Relaxed crystal structures

Ti2Si2O7 (C2/m), relaxed in PBE0:
{"group": "C2/m", "cell": {"a": 6.398, "b": 8.381, "c": 4.63, "beta": 102.74}, "sites": [["Ti", "4g", 0, 0.31, 0], ["Si", "4i", 0.2268, 0, 0.407], ["O", "2c", 0, 0, 0.5], ["O", "4i", 0.3972, 0, 0.7253], ["O", "8j", 0.2358, 0.1596, 0.2076]]}

YU2O7 (R-3m), relaxed in r2SCAN:
{"group": "R-3m", "cell": {"a": 3.826, "c": 30.412}, "sites": [["Y", "3a", 0, 0, 0], ["U", "6c", 0, 0, 0.4321], ["O", "3b", 0, 0, 0.5], ["O", "6c", 0, 0, 0.0768], ["O", "6c", 0, 0, 0.2206], ["O", "6c", 0, 0, 0.3619]]}

YU2O7 (I4), relaxed in r2SCAN:
{"group": "I4", "cell": {"a": 8.691, "c": 16.323}, "sites": [["Y", "8c", 0.2932, 0.9184, 0], ["Y", "2a", 0, 0, 0.4991], ["U", "2a", 0, 0, 0.1589], ["U", "2a", 0, 0, 0.8252], ["U", "8c", 0.3873, 0.199, 0.1465], ["U", "8c", 0.3908, 0.1793, 0.8204], ["O", "4b", 0, 0.5, 0.0843], ["O", "4b", 0, 0.5, 0.9007], ["O", "4b", 0, 0.5, 0.2421], ["O", "8c", 0.2935, 0.4309, 0.0805], ["O", "8c", 0.296, 0.5641, 0.9148], ["O", "8c", 0.227, 0.1192, 0.2791], ["O", "8c", 0.2092, 0.0727, 0.7391], ["O", "8c", 0.279, 0.1558, 0.0412], ["O", "8c", 0.2221, 0.9321, 0.1507], ["O", "8c", 0.1085, 0.811, 0.8929], ["O", "2a", 0, 0, 0.0298]]}
